Relaxed surfaces of LaAg2Zn3 (P6/mmm)

Miller indices refer to the conventional cell with roughly a = 5.5 Å, c = 4.4 Å. A slab's termination, or an adsorbate's site, needn't be the most stable one. Unless it was free, the lattice is the bulk crystal's, which may come from another functional.

A (10-10) slab (6 Ag, 3 La and 9 Zn atoms), relaxed in r2SCAN with the first 6 atoms held:
18
Lattice="4.4672 0 0 0 5.4547 0 0 0 28.237" pbc="T T F"
Ag 0 2.727 12.544
Zn 2.234 1.364 13.331
Zn 2.234 4.091 13.331
Ag 0 0 14.119
Zn 2.234 0 15.693
La 0 2.727 15.693
Ag 0 0 7.966
Zn 2.234 1.298 8.838
Zn 2.234 4.157 8.838
Ag 0 2.727 9.143
La 0 0 10.956
Zn 2.234 2.727 11.014
Ag 0 0 17.238
Zn 2.234 1.307 18.096
Zn 2.234 4.148 18.096
Ag 0 2.727 18.795
Zn 2.234 2.727 20.3
La 0 0 20.354

A (11-20) slab (20 Ag, 10 La and 30 Zn atoms), relaxed in r2SCAN:
60
Lattice="8.9344 0 0 0 9.4478 0 0 0 29.2767" pbc="T T F"
Zn 6.701 2.243 8.223
Zn 6.701 7.205 8.223
Ag 0.048 3.243 9.142
Ag 4.42 3.243 9.142
Ag 0.048 6.205 9.142
Ag 4.42 6.205 9.142
La 4.544 0 9.203
La 8.858 0 9.203
Zn 6.701 4.724 9.41
Zn 2.234 4.724 9.558
Zn 2.234 2.263 10.399
Zn 2.234 7.185 10.399
Zn 6.701 2.346 10.726
Zn 6.701 7.101 10.726
Zn 2.234 0 11.701
Zn 6.701 0 11.842
Ag 0.035 1.548 11.946
Ag 4.433 1.548 11.946
La 4.542 4.724 11.902
La 8.86 4.724 11.902
Ag 0.035 7.9 11.946
Ag 4.433 7.9 11.946
Zn 2.234 2.408 13.207
Zn 2.234 7.04 13.207
Zn 6.701 2.362 13.325
Zn 6.701 7.086 13.325
La 0 0 14.638
La 4.467 0 14.638
Ag 0 3.144 14.638
Ag 4.467 3.144 14.638
Zn 2.234 4.724 14.62
Ag 0 6.304 14.638
Ag 4.467 6.304 14.638
Zn 6.701 4.724 14.656
Zn 2.234 2.362 15.951
Zn 2.234 7.086 15.951
Zn 6.701 2.408 16.069
Zn 6.701 7.04 16.069
Ag 4.502 1.548 17.33
Ag 8.9 1.548 17.33
Ag 4.502 7.9 17.33
Ag 8.9 7.9 17.33
Zn 2.234 0 17.434
La 0.075 4.724 17.375
La 4.392 4.724 17.375
Zn 6.701 0 17.576
Zn 2.234 2.346 18.551
Zn 2.234 7.101 18.551
Zn 6.701 2.263 18.878
Zn 6.701 7.185 18.878
Zn 6.701 4.724 19.719
Zn 2.234 4.724 19.867
La 0.077 0 20.074
La 4.391 0 20.074
Ag 4.515 3.243 20.134
Ag 8.887 3.243 20.134
Ag 4.515 6.205 20.134
Ag 8.887 6.205 20.134
Zn 2.234 2.243 21.053
Zn 2.234 7.205 21.053

A (11-21) slab (20 Ag, 10 La and 30 Zn atoms), relaxed in r2SCAN:
60
Lattice="7.0505 0 0 -1.4408 14.0272 0 0 0 27.279" pbc="T T F"
Zn 6.587 0.434 8.286
Ag 2.094 0.142 8.937
Ag 6.342 4.994 8.937
La 4.243 2.527 8.973
Ag 1.321 7.196 8.969
La 3.639 9.452 9.043
Ag 5.705 11.922 8.95
Zn 0.591 2.568 9.072
Zn -0.09 9.512 9.137
Zn 3.156 13.161 9.073
Zn 3.886 6.15 9.153
Zn 1.715 4.78 10.143
Zn 1.092 11.781 10.124
Zn 3.541 0.037 11.314
Ag 2.121 2.359 11.293
Zn 6.646 3.51 11.313
Ag 4.186 4.629 11.329
Zn 2.785 7.029 11.347
La 6.307 7.021 11.317
Ag 1.441 9.369 11.329
Zn 5.963 10.52 11.344
Ag 3.506 11.667 11.297
La -1.391 13.992 11.366
Zn 4.567 2.227 12.478
Zn 3.883 9.239 12.469
Zn 2.473 0.965 13.633
Ag -0.008 2.122 13.618
La 2.11 4.459 13.639
Zn 5.635 4.459 13.639
Zn 1.747 7.953 13.646
La 1.39 11.473 13.639
Zn 4.915 11.473 13.639
Ag 3.496 13.817 13.619
Ag 4.228 6.796 13.661
Ag -0.717 9.128 13.66
Zn -0.347 6.691 14.801
Zn -1.103 13.707 14.809
Zn 1.435 1.889 15.932
La 4.17 8.953 15.913
Zn 3.867 12.425 15.935
Ag 1.338 13.576 15.949
La 4.963 1.897 15.962
Ag 0.034 4.289 15.95
Zn 4.624 5.408 15.966
Ag 2.099 6.559 15.986
Zn 0.68 8.881 15.965
Ag -0.727 11.278 15.982
Zn 2.505 4.138 17.136
Zn 1.688 11.164 17.155
Zn 0.334 2.768 18.126
Zn 2.869 13.433 18.142
Zn 3.629 6.35 18.207
Zn -0.377 9.784 18.206
La -0.86 13.493 18.236
Ag 2.899 1.722 18.31
Ag 4.928 3.924 18.342
La -0.023 6.391 18.306
Ag 2.126 8.776 18.342
Ag 4.125 11.023 18.329
Zn 4.683 8.484 18.993

A (10-11) slab (10 Ag, 5 La and 15 Zn atoms), relaxed in r2SCAN with the first 13 atoms held:
30
Lattice="5.4547 0 0 2.7273 6.5016 0 0 0 30.7868" pbc="T T F"
Ag 2.727 1.925 12.148
Zn 2.727 4.604 12.689
Ag 5.455 0.781 13.23
Zn 1.364 2.888 14.311
Zn 4.091 2.888 14.311
La 5.455 6.139 14.311
Ag 2.727 4.995 15.393
Zn 5.455 1.172 15.934
Ag 5.455 3.851 16.475
La 2.727 2.707 17.557
Zn 4.091 5.957 17.557
Zn 6.818 5.957 17.557
Ag 5.455 1.562 18.639
La 5.455 0.125 7.967
Zn 1.329 3.115 8.023
Zn 4.125 3.115 8.023
Ag 5.455 5.308 8.839
Zn 2.727 1.454 9.366
Ag 2.727 4.263 10.017
Zn 4.088 6.352 11.049
Zn 6.821 6.352 11.049
La 5.455 3.064 11.078
Zn 5.455 4.287 19.19
Ag 2.727 0.458 19.661
Zn 1.362 2.591 20.73
Zn 4.093 2.591 20.73
La 2.727 5.704 20.762
Ag 5.455 4.479 22.135
Zn 2.727 0.647 22.291
Ag 2.727 3.299 22.865

A (20-21) slab (20 Ag, 10 La and 30 Zn atoms), relaxed in r2SCAN:
60
Lattice="5.4547 0 0 0 20.2128 0 0 0 26.0802" pbc="T T F"
La 0 0.263 8.101
Ag 2.727 4.578 8.541
Ag 0 14.805 8.542
Zn 2.727 1.915 8.961
Zn 0 12.124 9.006
Zn 1.293 6.854 9.082
Zn 4.162 6.854 9.082
Zn 1.427 17.066 9.064
Zn 4.028 17.066 9.064
Ag 2.727 19.412 9.147
Ag 0 9.368 9.182
La 0 3.856 9.915
La 2.727 14.082 9.871
Ag 2.727 8.781 10.26
Ag 0 18.751 10.635
Zn 1.363 0.861 10.998
Zn 4.092 0.861 10.998
Zn 2.727 5.869 11.002
Zn 1.346 10.947 10.994
Zn 4.108 10.947 10.994
Zn 0 16.025 11.026
Ag 2.727 3.174 11.407
Ag 0 13.329 11.375
La 0 7.937 11.924
La 2.727 18.075 12.042
Ag 2.727 12.589 12.648
Ag 0 2.49 12.727
Zn 1.364 4.82 13.04
Zn 4.091 4.82 13.04
Zn 2.727 9.83 12.989
Zn 1.364 14.926 13.04
Zn 4.091 14.926 13.04
Zn 0 20.022 13.091
Ag 2.727 7.15 13.353
Ag 0 17.263 13.432
La 0 11.777 14.038
La 2.727 1.703 14.156
Ag 0 6.465 14.673
Ag 2.727 16.524 14.705
Zn 0 3.77 15.079
Zn 1.364 8.779 15.082
Zn 4.09 8.779 15.082
Zn 2.727 13.827 15.054
Zn 1.381 18.905 15.086
Zn 4.074 18.905 15.086
Ag 2.727 11.102 15.445
Ag 0 0.859 15.82
La 2.727 5.784 16.166
La 0 15.77 16.209
Ag 2.727 0.271 16.898
Ag 0 10.44 16.933
Zn 1.434 2.786 16.998
Zn 4.02 2.786 16.998
Zn 1.3 12.786 17.016
Zn 4.154 12.786 17.016
Zn 0 7.724 17.119
Zn 2.727 17.729 17.074
Ag 0 5.062 17.54
Ag 2.727 15.047 17.538
La 2.727 9.376 17.979

A (30-31) slab (28 Ag, 14 La and 42 Zn atoms), relaxed in r2SCAN:
84
Lattice="10.9093 0 0 2.7273 14.2098 0 0 0 26.0355" pbc="T T F"
Zn 10.909 12.06 8.11
Ag 2.718 4.651 8.597
Ag 8.192 4.673 8.576
Ag 10.909 9.434 8.6
La 5.473 0.236 8.72
La 10.894 0.251 8.719
Ag 5.458 9.39 8.657
Zn 4.158 6.953 8.821
Zn 6.755 6.957 8.811
Zn 9.62 6.975 8.823
Zn 12.191 6.969 8.826
Zn 2.729 2.057 9.365
Zn 8.185 2.119 9.382
Ag 2.742 9.045 9.747
Ag 8.167 9.046 9.76
Ag 5.453 13.624 9.945
La 5.462 4.12 10.04
La 10.903 4.111 10.053
Zn 4.144 11.31 10.127
Zn 6.769 11.316 10.114
Ag 10.914 13.713 10.093
Zn 9.523 11.292 10.181
Zn 12.291 11.287 10.189
Zn 2.716 6.296 10.862
Zn 8.188 6.301 10.864
Zn 1.36 1.313 11.513
Zn 4.099 1.312 11.508
Zn 6.808 1.341 11.543
Zn 9.552 1.339 11.549
La 10.913 8.448 11.49
La 5.453 8.459 11.504
Ag 2.736 13.164 11.529
Ag 8.173 13.163 11.534
Ag 2.734 3.67 11.615
Ag 8.178 3.695 11.632
Zn 2.762 10.489 12.293
Zn 8.148 10.496 12.292
Ag 5.451 3.185 13.011
Ag 10.911 3.173 13.024
Zn 1.366 5.521 13.011
Zn 4.091 5.535 13.018
Zn 6.816 5.548 13.024
Zn 9.546 5.535 13.018
Ag 2.731 7.884 13.024
Ag 8.18 7.896 13.011
La 5.455 12.639 13.018
La 10.909 12.639 13.018
Zn 5.42 0.58 13.743
Zn 10.944 0.574 13.744
Ag 5.448 7.399 14.421
Ag 10.914 7.374 14.404
La 2.729 2.61 14.532
La 8.179 2.621 14.545
Zn 9.54 9.73 14.486
Zn 12.283 9.728 14.493
Zn 4.083 9.757 14.528
Zn 6.822 9.756 14.523
Ag 2.736 12.116 14.501
Ag 8.173 12.115 14.506
Zn 5.466 4.773 15.173
Zn 10.903 4.768 15.172
Zn 9.528 13.992 15.847
Ag 10.905 11.566 15.943
Zn 4.14 13.963 15.922
Zn 6.765 13.969 15.908
Zn 12.295 13.987 15.855
La 2.72 6.949 15.996
La 8.188 6.958 15.982
Ag 5.456 11.655 16.091
Ag 5.44 2.024 16.289
Ag 10.924 2.023 16.276
Zn 5.453 9.012 16.67
Zn 10.907 8.95 16.653
Zn 1.427 4.112 17.225
Zn 4.024 4.116 17.214
Zn 6.901 4.1 17.209
Zn 9.471 4.094 17.212
La 2.709 10.833 17.315
La 8.197 10.818 17.316
Ag 8.182 1.635 17.436
Ag 2.724 1.679 17.378
Ag 5.464 6.418 17.439
Ag 10.9 6.396 17.46
Zn 10.91 13.219 17.926

A (21-30) slab (12 Ag, 6 La and 18 Zn atoms), relaxed in r2SCAN with the first 15 atoms held:
36
Lattice="4.4672 0 0 0 14.4317 0 0 0 26.6503" pbc="T T F"
Zn 2.234 5.67 11.391
Zn 2.234 12.885 11.391
Ag 0 4.123 11.688
La 0 1.031 12.284
Zn 2.234 8.247 12.284
Ag 0 12.37 12.879
Zn 2.234 3.608 13.176
Zn 2.234 10.824 13.176
Ag 0 9.278 13.474
La 0 6.185 14.069
Zn 2.234 13.401 14.069
Ag 0 3.093 14.664
Zn 2.234 1.546 14.962
Zn 2.234 8.762 14.962
Ag 0 0 15.259
Zn 2.234 3.038 8.14
La 0 5.273 8.742
Zn 2.234 12.226 9.004
Ag 0 2.034 9.234
Zn 2.234 7.703 9.716
Zn 2.234 0.61 9.827
Ag 0 13.489 9.75
La 0 10.228 10.391
Zn 2.234 3.138 10.631
Ag 0 7.21 11.137
La 0 11.313 15.822
Zn 2.234 4.005 16.028
Zn 2.234 6.623 16.494
Ag 0 8.143 16.704
Zn 2.234 14.142 16.876
Ag 0 5.232 16.968
La 0 2.053 17.531
Zn 2.234 9.429 17.456
Zn 2.234 11.914 18.235
Ag 0 13.328 18.18
Ag 0 10.392 18.672

A (21-31) slab (14 Ag, 7 La and 21 Zn atoms), relaxed in r2SCAN with the first 14 atoms held:
42
Lattice="7.0505 0 0 -3.4996 9.8473 0 0 0 26.6929" pbc="T T F"
Ag 0.72 3.793 11.689
Zn 5.301 2.658 11.965
Ag 2.83 1.522 12.241
Zn 3.191 4.174 12.794
Zn -2.084 9.097 12.794
La 1.441 9.097 12.794
Ag 3.551 6.826 13.346
Zn 1.081 5.69 13.623
Ag -1.39 4.554 13.899
La 0.72 2.283 14.452
Zn 4.246 2.283 14.452
Zn -1.029 7.206 14.452
Ag 2.83 0.011 15.004
Zn 3.911 8.722 15.281
Zn 3.337 0 8.049
La 0.044 0.08 7.955
Zn 5.183 4.85 8.35
Ag -1.367 7.488 8.368
Zn 3.194 6.378 8.735
Ag 0.695 5.354 8.849
Zn -0.617 2.956 9.41
La 2.802 2.977 9.415
Zn 1.147 7.948 9.387
Ag 4.938 0.761 10.048
Zn -1.079 9.452 10.396
Ag 3.517 8.336 10.611
Zn 0.386 1.17 11.055
Zn 2.135 6.03 11.146
La -1.344 6.111 11.191
Ag 1.402 7.614 15.532
Zn 0.078 5.311 16.022
Zn 5.286 0.377 16.082
La 3.594 5.342 16.105
Zn 3.144 1.944 16.86
Ag 5.668 2.883 16.875
Ag 0.655 0.817 17.272
Zn 1.191 3.47 17.537
Zn 2.935 8.272 17.643
La -0.759 8.268 17.725
Zn -1.032 5.088 18.322
Ag 1.545 6.057 18.337
Ag 3.603 3.924 18.731
